Relaxed surfaces of Cs3AsMo12O40 (I23)

Miller indices refer to the conventional cell with roughly a = 12.1 Å. A slab's termination, or an adsorbate's site, needn't be the most stable one. Unless it was free, the lattice is the bulk crystal's, which may come from another functional.

A (100) slab (2 As, 6 Cs, 24 Mo and 80 O atoms), relaxed in r2SCAN+U with the first 44 atoms held:
112
Lattice="12.0912 0 0 0 12.0912 0 0 0 30.006" pbc="T T F"
O 0.959 0.959 12.94
O 11.132 11.132 12.94
O 9.11 1.132 13.146
O 10.925 2.981 13.112
O 1.166 9.11 13.112
O 2.981 10.959 13.146
O 1.503 3.355 13.432
O 10.588 8.736 13.432
O 3.355 1.452 13.483
O 8.736 10.639 13.483
O 2.42 5.912 14.236
O 9.671 6.179 14.236
O 5.912 2.255 14.4
Mo 0.107 2.612 14.431
Mo 11.984 9.479 14.431
O 6.179 9.836 14.4
Mo 2.451 0.107 14.592
Mo 9.64 11.984 14.592
O 7.497 4.543 14.67
O 4.594 7.549 14.67
O 10.959 1.166 14.962
O 4.913 4.88 15.044
O 7.178 7.211 15.044
O 1.132 10.925 14.962
O 1.452 1.503 15.336
O 10.639 10.588 15.336
Mo 8.497 5.938 15.414
Mo 3.595 6.153 15.414
Mo 6.153 3.434 15.575
O 11.958 3.79 15.606
O 0.133 8.301 15.606
Mo 5.938 8.657 15.575
O 8.466 0.133 15.77
O 3.626 11.958 15.77
O 9.401 4.594 16.523
O 2.69 7.497 16.523
O 7.549 2.69 16.574
O 4.543 9.401 16.574
O 4.88 3.064 16.894
O 3.064 4.913 16.86
O 9.027 7.178 16.86
O 7.211 9.027 16.894
O 7.005 5.086 17.066
O 5.086 7.005 17.066
O 3.608 0.218 8.216
O 8.483 11.874 8.216
O 0.22 3.799 8.397
O 11.871 8.292 8.397
O 10.613 1.545 8.617
O 1.479 10.547 8.617
O 1.106 1.151 9.044
O 10.985 10.941 9.044
Mo 9.664 0.113 9.347
Mo 2.427 11.979 9.347
Mo 11.977 2.614 9.524
Mo 0.115 9.477 9.524
O 8.713 1.463 10.473
O 10.58 3.389 10.534
O 1.511 8.703 10.534
O 3.378 10.628 10.473
O 2.974 1.117 10.832
O 9.118 10.974 10.832
O 1.154 2.968 10.875
O 10.937 9.123 10.875
O 11.123 0.966 11.029
O 0.968 11.125 11.029
O 3.785 3.622 11.781
O 8.306 8.47 11.781
Mo 9.473 2.45 11.855
Mo 2.618 9.641 11.855
As 0 0 11.976
Mo 2.607 2.443 12.068
O 8.295 3.627 12.112
Cs 0 6.046 12.133
O 3.796 8.464 12.112
Mo 9.484 9.648 12.068
Cs 6.046 0 12.173
Cs 6.046 6.046 12.164
Cs 0 0 17.842
Cs 0 6.046 17.833
Cs 6.046 0 17.873
O 2.249 2.419 17.894
Mo 8.653 3.603 17.938
Mo 3.438 8.488 17.938
O 9.842 9.672 17.894
As 6.046 6.046 18.03
O 9.831 2.424 18.225
Mo 3.427 3.596 18.151
Mo 8.664 8.496 18.151
O 2.26 9.667 18.225
O 5.077 5.08 18.977
O 7.014 7.012 18.977
O 7.2 3.078 19.131
O 4.891 9.013 19.131
O 9.019 4.928 19.174
O 3.072 7.163 19.174
O 4.535 2.657 19.472
O 2.667 4.583 19.533
O 9.424 7.508 19.533
O 7.557 9.434 19.472
Mo 5.931 3.431 20.482
Mo 6.16 8.66 20.482
Mo 3.619 5.933 20.659
Mo 8.473 6.158 20.659
O 7.152 4.895 20.962
O 4.939 7.196 20.962
O 4.567 4.501 21.389
O 7.524 7.59 21.389
O 6.266 2.247 21.609
O 5.826 9.845 21.609
O 9.654 5.828 21.79
O 2.437 6.263 21.79

A (110) slab (2 As, 6 Cs, 24 Mo and 80 O atoms), relaxed in r2SCAN+U with the first 68 atoms held:
112
Lattice="10.4713 0 0 -3.4904 9.8724 0 0 0 35.4174" pbc="T T F"
Mo 7.61 2.155 13.32
O 6.113 2.919 13.317
As 0 0 13.434
O 1.662 0 13.434
O 3.643 1.533 13.398
O -0.554 1.567 13.434
Cs 3.49 4.936 13.434
O 6.586 6.5 13.41
O 0.231 3.946 13.47
Mo -0.505 7.893 13.547
O 3.933 8.376 13.458
O 0.714 6.736 13.55
O 7.423 0.769 14.718
O 8.504 3.169 14.744
O -1.789 7.241 14.741
O 0.153 9.137 14.78
O 6.427 9.089 14.791
Mo 2.985 1.088 15.091
O 1.702 2.448 15.059
Mo -0.155 3.111 15.205
Mo 6.826 6.783 15.243
Mo 4.12 8.894 15.357
O 5.014 7.154 15.523
O 6.963 5.243 15.903
O 2.622 8.514 16.02
O 4.205 1.669 16.092
O -0.018 4.453 16.208
O 1.741 0.197 16.343
O -0.395 1.666 16.366
O 3.472 5.112 16.74
O 7.212 7.868 16.833
O 5.073 9.443 16.869
Mo 7.012 9.719 17.014
Cs 6.981 2.468 17.709
Cs 0 7.404 17.709
Mo 3.336 4.914 18.404
O 3.722 2.995 18.548
O 1.524 4.486 18.584
O 0.172 0.042 18.678
O 5.192 5.119 19.051
O 3.096 6.643 19.075
O 7.695 6.404 19.209
O 3.662 9.457 19.326
O 3.662 0.374 19.398
O -0.868 3.376 19.514
O 1.583 2.176 19.894
Mo 3.521 1.912 20.061
Mo 0.629 3.76 20.175
Mo 6.475 5.827 20.213
Mo 3.521 8.113 20.326
O 5.231 7.357 20.359
O 2.937 4.153 20.627
O 1.583 8.126 20.638
O 5.231 2.319 20.7
O 7.134 4.138 20.674
O 0.442 5.664 20.676
O 7.134 6.47 21.947
Mo 0.629 7.091 21.87
O -0.868 7.855 21.867
Cs 0 0 21.984
O 3.096 1.564 21.96
O 0.442 3.44 22.007
As 3.49 4.936 21.984
O 5.152 4.936 21.984
O 2.937 6.503 21.984
O 3.722 8.882 22.02
O 7.695 1.8 22.1
Mo 6.475 2.957 22.097
O 0.013 0.257 8.21
Cs 6.962 2.429 9.542
Mo 6.827 9.844 9.853
O 7.182 7.924 9.978
O 4.995 9.432 10.01
O 1.679 0.185 10.535
O 4.167 1.51 10.624
O -0.417 1.695 10.552
O 0.213 4.463 10.731
O 7.14 5.305 10.858
O 2.624 8.329 10.98
O 5.057 7.088 11.333
Mo 7.025 6.857 11.504
Mo 4.126 8.683 11.622
Mo 2.988 0.873 11.657
O 1.742 2.409 11.826
Mo 0.043 3.165 11.778
O 7.424 0.735 12.122
O 8.557 3.197 12.091
O 0.165 9.089 12.137
O 6.421 9.078 12.08
O -1.765 7.271 12.157
O 5.173 2.322 23.28
O 2.933 4.141 23.337
O 7.142 4.218 23.312
O 0.451 5.711 23.267
O 1.523 8.115 23.29
Mo 6.481 6.008 23.642
O 5.192 7.372 23.587
Mo 3.347 1.851 23.794
Mo 3.349 8.036 23.752
Mo 0.638 3.944 23.909
O 1.511 2.196 24.075
O 3.463 0.3 24.443
O -0.865 3.597 24.554
O 7.66 6.643 24.677
O 3.519 9.329 24.805
O 5.214 5.134 24.853
O 3.076 6.583 24.89
O 3.693 2.917 25.405
O 1.568 4.51 25.44
Mo 3.532 4.771 25.562
Cs -0.031 7.381 25.845
O 3.698 5.056 27.203
